Relaxed structures from a DFT study of the As vacancy at the Ga core of the 90° Shockley partial in GaAs (F-43m)

They can include metastable forms and reference structures, such as a clean host or a free molecule. Learned potentials proposed many of the starting structures, and made any amorphous part.

The defect in the dipole's cell (As287Ga288, charge -1), relaxed in r2SCAN:
575
Lattice="19.6274 -19.6999 0.0151 21.968 19.6999 -0.0305 0 0 16.0337" pbc="T T T"
As 20.446 -16.824 0.019
Ga 22.74 -15.997 0.025
As 15.685 -13.536 0.017
As 22.629 -13.536 0.014
Ga 18.007 -12.711 0.018
Ga 24.906 -12.662 0.012
As 17.973 -10.252 0.012
As 10.983 -10.249 0.031
As 24.877 -10.22 0.002
Ga 20.292 -9.433 0.008
As 20.325 -6.974 0.004
As 27.202 -6.978 -0.004
Ga 29.507 -6.195 0.016
Ga 15.703 -6.137 0.001
Ga 22.64 -6.146 0
Ga 8.65 -6.021 0.037
As 22.76 -3.686 -0.005
As 29.563 -3.736 0.009
As 8.646 -3.552 0.049
Ga 3.845 -2.856 0.031
Ga 1.153 0.419 0.022
As 35.448 2.826 0.008
As 7.621 2.916 0.015
As 14.239 2.913 -0.01
Ga 16.536 3.69 -0.01
Ga 23.448 3.712 -0.012
Ga 37.764 3.708 -0.006
Ga 9.856 3.794 0.03
As 16.667 6.142 -0.001
As 30.597 6.11 0.034
As 23.572 6.169 -0.005
Ga 18.964 6.966 -0.008
Ga 25.905 6.99 0.003
Ga 32.937 6.964 0.006
As 12.136 9.418 -0.016
As 19.011 9.421 0
As 25.957 9.455 0.003
Ga 14.431 10.207 0.023
Ga 21.31 10.259 -0.006
Ga 28.286 10.296 0.019
As 21.288 12.718 -0.007
As 28.294 12.767 0.009
Ga 16.693 13.465 -0.009
Ga 23.595 13.55 -0.006
As 23.499 16.006 -0.013
Ga 18.86 16.799 -0.016
Ga 11.015 -2.516 0.11
As 3.507 -0.404 0.082
Ga 13.525 0.529 0.109
Ga 30.579 3.625 0.086
As 14.409 12.647 0.066
Ga 31.875 -3.012 0.214
Ga 8.492 0.541 0.208
As 32.431 -0.623 0.723
Ga 11.06 -0.034 0.731
As 34.727 -0.614 1.746
As 12.299 -3.696 1.943
As 28.785 -0.469 1.945
As 15.004 -0.394 1.928
Ga 24.303 0.43 1.926
As 10.901 2.763 1.939
As 16.99 -16.819 2.017
Ga 19.297 -15.987 2.022
As 19.175 -13.535 2.018
As 26.043 -13.479 2
Ga 14.476 -12.748 2.022
Ga 21.482 -12.714 2.015
As 14.47 -10.27 2.018
As 21.442 -10.258 2.01
As 28.305 -10.243 1.988
Ga 30.616 -9.503 1.998
Ga 9.816 -9.381 2.039
Ga 16.803 -9.435 2.019
Ga 23.741 -9.423 2.01
As 30.608 -7.074 2.004
As 16.843 -6.968 2.018
As 23.769 -6.971 2.004
As 9.843 -6.898 2.031
Ga 19.177 -6.152 2.01
Ga 26.074 -6.167 1.999
Ga 12.217 -6.124 2
As 19.299 -3.692 2.008
As 26.165 -3.71 1.994
As 5.064 -3.646 2.041
Ga 35.111 -3.033 2.008
Ga 21.631 -2.857 1.994
Ga 28.469 -2.927 2.01
Ga 14.656 -2.84 1.992
As 21.945 -0.408 1.971
Ga 17.336 0.395 1.971
Ga 39.295 0.43 1.973
As 17.658 2.848 1.983
As 4.249 2.875 2.012
As 24.617 2.876 1.981
Ga 34.156 3.576 2.012
Ga 19.968 3.685 1.986
Ga 26.992 3.675 1.995
Ga 6.494 3.781 1.985
Ga 13.083 3.758 1.962
As 20.103 6.144 1.995
As 27.078 6.143 2
As 34.101 6.074 2.001
As 13.24 6.194 1.995
Ga 29.429 6.95 2.044
Ga 8.705 7.025 1.951
Ga 15.538 6.959 2.002
Ga 22.414 6.985 1.997
As 15.571 9.403 2.021
As 22.468 9.445 2
As 29.462 9.435 2.021
Ga 17.86 10.231 2.004
Ga 24.786 10.28 2.003
As 17.835 12.683 2.006
As 24.777 12.742 2
Ga 20.121 13.522 1.997
Ga 27.1 13.592 2.008
As 20.017 15.977 1.986
Ga 22.301 16.818 1.985
As 21.987 19.276 1.983
Ga 32.893 -6.301 2.113
Ga 7.396 -2.752 2.054
As 7.129 -0.291 2.149
Ga 4.732 0.43 2.057
As 31.704 2.775 2.139
As 32.858 -3.869 2.238
Ga 31.031 0.401 2.45
As 11.589 -0.382 3.438
Ga 11.214 -2.756 3.935
As 38.089 -0.43 3.915
Ga 13.886 0.377 3.939
Ga 27.635 0.409 3.899
Ga 35.704 0.415 3.883
As 14.233 2.851 3.931
Ga 9.863 3.827 3.87
As 20.445 -16.826 4.026
Ga 22.737 -15.996 4.027
As 15.68 -13.549 4.022
As 22.622 -13.543 4.021
Ga 18.003 -12.721 4.02
Ga 24.909 -12.706 4.016
As 10.983 -10.267 4.035
As 17.975 -10.263 4.017
As 24.863 -10.261 4.013
Ga 27.16 -9.47 4
Ga 13.32 -9.423 4.035
Ga 20.293 -9.44 4.013
As 13.35 -6.954 4.03
As 20.33 -6.982 4.008
As 27.159 -7.036 4.004
Ga 29.469 -6.329 4.009
Ga 15.688 -6.117 4.025
Ga 22.639 -6.147 4.005
Ga 8.681 -5.997 4.036
As 29.462 -3.913 3.998
As 36.243 -3.767 4.032
As 15.787 -3.65 4.03
As 22.756 -3.692 3.996
As 8.712 -3.5 4.039
Ga 3.805 -2.868 4.023
Ga 18.151 -2.856 4.013
Ga 25.069 -2.871 3.993
As 3.482 -0.412 4.007
As 18.435 -0.406 4.011
As 25.334 -0.417 3.964
Ga 1.158 0.42 3.995
Ga 20.801 0.418 3.988
As 28.137 2.832 4.022
As 21.117 2.868 3.986
As 35.418 2.856 4
As 7.572 3.022 4.007
Ga 16.526 3.665 3.982
Ga 23.454 3.701 3.985
Ga 37.76 3.695 3.983
As 16.658 6.124 4.001
As 23.577 6.163 3.995
As 9.827 6.256 3.957
Ga 32.938 6.944 4.015
Ga 12.122 7.013 3.99
Ga 18.956 6.952 3.998
Ga 25.911 6.989 4
As 12.127 9.444 4.005
As 19.004 9.408 4.003
As 25.964 9.458 4.003
Ga 14.435 10.191 4.032
Ga 21.302 10.249 4.004
Ga 28.298 10.304 4.015
As 21.277 12.706 4.001
As 28.312 12.785 4.008
Ga 16.691 13.481 4.017
Ga 23.581 13.536 3.999
As 23.472 15.991 3.993
Ga 18.86 16.816 3.983
Ga 30.562 3.614 4.134
As 30.59 6.098 4.076
As 14.425 12.623 4.075
Ga 31.672 -3.039 4.241
Ga 8.023 0.616 4.284
As 31.154 -0.635 4.768
Ga 10.273 0.58 5.251
As 28.847 -0.615 5.759
As 34.789 -0.478 5.934
Ga 39.263 0.416 5.932
As 10.909 2.91 5.876
Ga 13.195 3.699 5.947
As 16.962 -16.83 6.023
Ga 19.275 -16 6.026
As 19.163 -13.544 6.028
As 26.035 -13.493 6.035
Ga 14.517 -12.72 6.035
Ga 21.471 -12.722 6.024
As 14.498 -10.261 6.03
As 21.433 -10.265 6.021
As 28.304 -10.247 6.009
Ga 30.608 -9.483 6.025
Ga 9.819 -9.395 6.038
Ga 16.823 -9.431 6.022
Ga 23.731 -9.432 6.013
As 30.605 -7.05 6.036
As 16.863 -6.971 6.013
As 23.755 -6.983 6.012
As 9.831 -6.908 6.039
Ga 19.192 -6.152 6.012
Ga 26.06 -6.195 6.01
Ga 12.181 -6.066 6.025
As 5.008 -3.7 6.024
As 19.318 -3.696 6.001
As 26.127 -3.748 6.007
As 12.229 -3.583 6.029
Ga 28.426 -3.021 5.983
Ga 21.645 -2.859 6.002
Ga 35.087 -2.943 6.02
Ga 7.319 -2.817 6.012
Ga 14.627 -2.792 6.047
As 21.947 -0.41 5.985
Ga 17.258 0.412 6.021
Ga 24.273 0.442 5.98
As 4.228 2.877 6.025
As 17.66 2.857 5.99
As 24.597 2.886 5.998
Ga 19.979 3.681 5.99
Ga 26.958 3.701 5.997
Ga 34.236 3.688 6.044
Ga 6.49 3.764 6.022
As 20.105 6.142 6.001
As 34.155 6.149 6.019
As 13.241 6.154 5.978
As 27.066 6.161 6.013
Ga 8.698 7.014 5.973
Ga 15.537 6.95 6.006
Ga 22.417 6.974 6
As 15.569 9.396 6.033
As 22.462 9.433 6.006
As 29.455 9.449 6.028
Ga 17.863 10.217 6.008
Ga 24.779 10.257 6.007
As 17.842 12.665 6.009
As 24.754 12.715 6.004
Ga 20.121 13.528 6.003
Ga 27.072 13.546 6.003
As 20.014 15.986 5.993
Ga 22.299 16.824 5.995
As 21.989 19.284 5.964
Ga 32.902 -6.29 6.09
As 6.741 -0.409 6.104
As 14.852 -0.334 6.097
Ga 4.469 0.412 6.067
Ga 29.413 6.974 6.052
As 32.872 -3.854 6.171
As 31.905 2.824 6.154
Ga 32.556 0.444 6.459
As 10.197 -0.401 7.585
Ga 10.822 -2.783 7.931
As 25.483 -0.411 7.925
Ga 27.88 0.425 7.893
Ga 35.945 0.389 7.894
Ga 9.865 3.752 7.909
As 20.428 -16.829 8.035
Ga 22.717 -15.995 8.031
As 15.688 -13.544 8.042
As 22.62 -13.537 8.031
Ga 18.009 -12.716 8.037
Ga 24.898 -12.667 8.019
As 10.982 -10.255 8.048
As 17.976 -10.257 8.032
As 24.875 -10.224 8.02
Ga 13.32 -9.425 8.028
Ga 20.294 -9.435 8.027
Ga 27.18 -9.427 8.01
As 13.361 -6.955 8.006
As 20.329 -6.975 8.022
As 27.201 -6.979 8.018
Ga 29.507 -6.196 8.033
Ga 8.604 -6.12 8.045
Ga 15.707 -6.143 8.016
Ga 22.642 -6.143 8.017
As 36.237 -3.794 8.008
As 8.509 -3.664 8.042
As 15.83 -3.686 8.001
As 22.763 -3.683 8.01
As 29.564 -3.737 8.027
Ga 3.819 -2.873 8.04
Ga 18.185 -2.868 8.006
Ga 25.079 -2.855 8.005
As 18.5 -0.421 7.969
As 38.249 -0.435 7.98
Ga 1.103 0.411 8.047
Ga 20.823 0.423 7.975
As 35.449 2.823 8.028
As 7.616 2.883 8.004
As 21.118 2.872 7.999
As 28.171 2.863 7.98
As 14.338 3.006 7.986
Ga 16.622 3.749 8.001
Ga 23.45 3.709 8.002
Ga 37.766 3.701 8.017
As 9.836 6.193 7.96
As 16.699 6.184 8.012
As 23.569 6.164 8.01
Ga 12.131 6.975 7.981
Ga 18.991 6.989 8.008
Ga 25.9 6.978 8.019
Ga 32.938 6.958 8.023
As 12.13 9.408 7.999
As 19.019 9.436 8.016
As 25.944 9.438 8.018
Ga 14.427 10.202 8.037
Ga 21.316 10.264 8.011
Ga 28.272 10.263 8.033
As 21.283 12.719 8.01
As 28.251 12.725 8.019
Ga 16.692 13.463 8.008
Ga 23.587 13.542 8.01
As 23.48 15.996 8.003
Ga 18.861 16.799 8.003
As 3.433 -0.424 8.098
Ga 7.918 0.404 8.059
Ga 30.578 3.623 8.103
As 30.596 6.107 8.051
As 14.407 12.644 8.083
Ga 31.876 -3.014 8.231
Ga 13.903 0.617 8.215
As 32.432 -0.624 8.742
Ga 11.663 0.596 9.234
As 34.728 -0.616 9.765
As 12.245 -3.58 9.894
Ga 24.304 0.433 9.94
As 10.95 2.908 9.913
As 16.992 -16.824 10.041
Ga 19.298 -15.991 10.047
As 19.176 -13.538 10.04
As 26.036 -13.494 10.006
Ga 14.475 -12.748 10.043
Ga 21.481 -12.716 10.037
As 14.471 -10.267 10.04
As 21.443 -10.259 10.029
As 28.305 -10.259 10.005
Ga 30.614 -9.509 10.013
Ga 16.806 -9.436 10.035
Ga 23.74 -9.423 10.026
As 30.607 -7.079 10.021
As 16.846 -6.97 10.033
As 23.769 -6.97 10.021
As 9.836 -6.898 10.046
Ga 19.179 -6.151 10.025
Ga 26.073 -6.163 10.017
Ga 12.191 -6.061 9.977
As 19.307 -3.69 10.021
As 26.164 -3.706 10.011
Ga 35.111 -3.036 10.027
Ga 21.638 -2.852 10.009
Ga 28.468 -2.925 10.026
Ga 14.688 -2.821 9.99
As 28.78 -0.467 9.96
As 15.213 -0.405 10.013
As 21.948 -0.402 9.982
Ga 17.497 0.407 10.015
Ga 39.302 0.426 10.011
As 4.228 2.87 10.018
As 17.698 2.867 10.006
As 24.617 2.879 9.999
Ga 34.156 3.575 10.031
Ga 19.999 3.698 10.01
Ga 26.992 3.676 10.013
Ga 6.474 3.767 9.972
Ga 13.193 3.807 9.974
As 27.079 6.144 10.019
As 34.1 6.075 10.02
As 13.259 6.23 10.008
As 20.117 6.154 10.013
Ga 8.7 7.004 9.957
Ga 15.564 6.978 10.018
Ga 22.424 6.989 10.017
As 15.577 9.417 10.038
As 22.469 9.447 10.018
As 29.462 9.435 10.039
Ga 17.868 10.239 10.023
Ga 24.785 10.274 10.022
As 17.837 12.688 10.024
As 24.766 12.734 10.019
Ga 20.124 13.526 10.018
Ga 27.087 13.569 10.029
As 20.02 15.98 10.008
Ga 22.305 16.819 10.012
As 21.999 19.277 10.039
Ga 9.82 -9.387 10.057
Ga 32.893 -6.304 10.13
As 5.032 -3.672 10.057
Ga 7.358 -2.811 10.092
Ga 4.628 0.418 10.076
Ga 29.43 6.949 10.062
As 6.995 -0.358 10.177
As 31.702 2.776 10.156
As 32.858 -3.872 10.255
Ga 31.028 0.402 10.465
As 11.842 -0.427 11.543
As 38.087 -0.432 11.943
Ga 27.632 0.412 11.917
Ga 35.703 0.416 11.903
As 15.681 -13.549 12.04
As 22.626 -13.547 12.041
Ga 18.005 -12.72 12.039
Ga 24.91 -12.71 12.03
As 17.975 -10.262 12.035
As 24.865 -10.264 12.025
Ga 27.162 -9.472 12.014
Ga 13.31 -9.383 12.035
Ga 20.293 -9.439 12.031
As 20.329 -6.98 12.025
As 27.159 -7.037 12.019
As 13.329 -6.896 12.022
Ga 29.469 -6.329 12.025
Ga 15.686 -6.115 12.033
Ga 22.638 -6.145 12.021
As 29.461 -3.913 12.014
As 15.791 -3.652 12.034
As 22.755 -3.689 12.014
Ga 18.162 -2.852 12.022
Ga 25.068 -2.866 12.011
Ga 11.201 -2.798 11.98
As 25.33 -0.412 11.983
Ga 14.103 0.401 12.014
Ga 20.851 0.422 12.026
As 28.136 2.835 12.04
As 14.27 2.874 11.961
As 21.13 2.874 12.015
As 35.419 2.857 12.019
As 7.535 3.041 12.018
Ga 16.564 3.683 12.007
Ga 23.463 3.707 12.01
Ga 37.762 3.695 12.004
Ga 9.834 3.82 11.954
As 16.672 6.138 12.021
As 9.843 6.246 11.965
As 23.584 6.169 12.017
Ga 12.139 7.017 12.014
Ga 18.97 6.962 12.017
Ga 25.916 6.995 12.021
Ga 32.94 6.952 12.034
As 12.127 9.445 12.022
As 19.011 9.416 12.022
As 25.97 9.464 12.023
Ga 21.309 10.256 12.023
Ga 28.303 10.311 12.036
As 21.285 12.713 12.022
As 28.317 12.794 12.029
Ga 16.692 13.48 12.036
Ga 23.591 13.544 12.024
As 23.488 16 12.017
Ga 18.861 16.816 12.004
As 20.456 -16.828 12.05
Ga 22.749 -16.001 12.057
As 10.983 -10.255 12.057
Ga 8.688 -5.997 12.06
As 36.244 -3.768 12.051
As 8.709 -3.489 12.068
Ga 3.826 -2.862 12.064
As 3.545 -0.401 12.107
As 18.506 -0.407 12.069
Ga 1.197 0.42 12.054
As 30.592 6.104 12.096
Ga 14.437 10.191 12.052
As 14.425 12.622 12.094
Ga 7.934 0.63 12.236
Ga 30.562 3.618 12.151
Ga 31.671 -3.039 12.258
As 31.15 -0.634 12.784
Ga 10.279 0.863 12.762
As 28.844 -0.616 13.775
As 34.781 -0.478 13.948
As 16.97 -16.826 14.041
Ga 19.286 -15.998 14.048
As 19.167 -13.542 14.046
Ga 14.513 -12.706 14.042
Ga 21.476 -12.722 14.044
As 21.434 -10.265 14.037
As 14.491 -10.243 14.03
As 28.31 -10.247 14.018
Ga 30.612 -9.479 14.045
Ga 16.82 -9.424 14.036
Ga 23.733 -9.434 14.028
As 16.856 -6.966 14.028
As 23.754 -6.984 14.027
Ga 19.186 -6.151 14.028
Ga 26.059 -6.195 14.024
Ga 12.188 -6.012 14.049
As 19.312 -3.695 14.021
As 26.125 -3.748 14.023
Ga 28.424 -3.021 13.999
Ga 21.643 -2.86 14.021
Ga 35.084 -2.943 14.037
Ga 14.634 -2.795 14.047
As 21.962 -0.411 14.028
Ga 24.283 0.444 14.01
Ga 39.27 0.42 13.954
As 10.899 2.905 13.971
As 17.657 2.857 14.024
As 24.603 2.889 14.022
Ga 13.197 3.694 13.978
Ga 19.977 3.686 14.017
Ga 26.962 3.706 14.018
As 20.107 6.146 14.022
As 13.239 6.151 14.002
As 27.07 6.168 14.033
As 34.155 6.154 14.035
Ga 15.537 6.945 14.028
Ga 8.71 7.014 13.994
Ga 22.42 6.982 14.021
As 22.472 9.442 14.025
As 29.461 9.463 14.049
Ga 17.863 10.215 14.027
Ga 24.79 10.275 14.028
As 17.844 12.664 14.028
As 24.779 12.737 14.025
Ga 20.123 13.529 14.023
Ga 27.103 13.582 14.035
As 20.02 15.988 14.012
Ga 22.308 16.826 14.018
As 21.999 19.286 13.997
As 26.044 -13.474 14.051
Ga 9.823 -9.372 14.061
As 30.606 -7.048 14.052
As 9.845 -6.879 14.066
Ga 32.902 -6.288 14.107
As 5.063 -3.658 14.055
As 12.232 -3.526 14.102
Ga 7.389 -2.763 14.093
Ga 4.67 0.422 14.144
Ga 17.293 0.41 14.065
As 4.259 2.875 14.051
Ga 34.235 3.692 14.06
Ga 6.502 3.792 14.075
Ga 29.416 6.985 14.072
As 15.569 9.392 14.052
As 32.871 -3.853 14.188
As 14.905 -0.345 14.17
As 31.905 2.827 14.17
As 7.033 -0.322 14.289
Ga 32.55 0.446 14.474
As 25.491 -0.415 15.95
Ga 27.885 0.424 15.912
Ga 35.938 0.392 15.904
Ga 13.322 -9.419 16.036
Ga 27.183 -9.426 16.023
As 13.362 -6.956 16.019
As 36.236 -3.793 16.023
As 15.819 -3.684 16.025
Ga 18.169 -2.874 16.026
Ga 25.078 -2.858 16.022
As 18.487 -0.427 16.022
As 38.237 -0.436 15.988
Ga 20.811 0.42 16.011
As 21.114 2.869 16.021
As 28.174 2.862 15.998
As 9.85 6.226 15.983
Ga 12.142 6.987 16.012
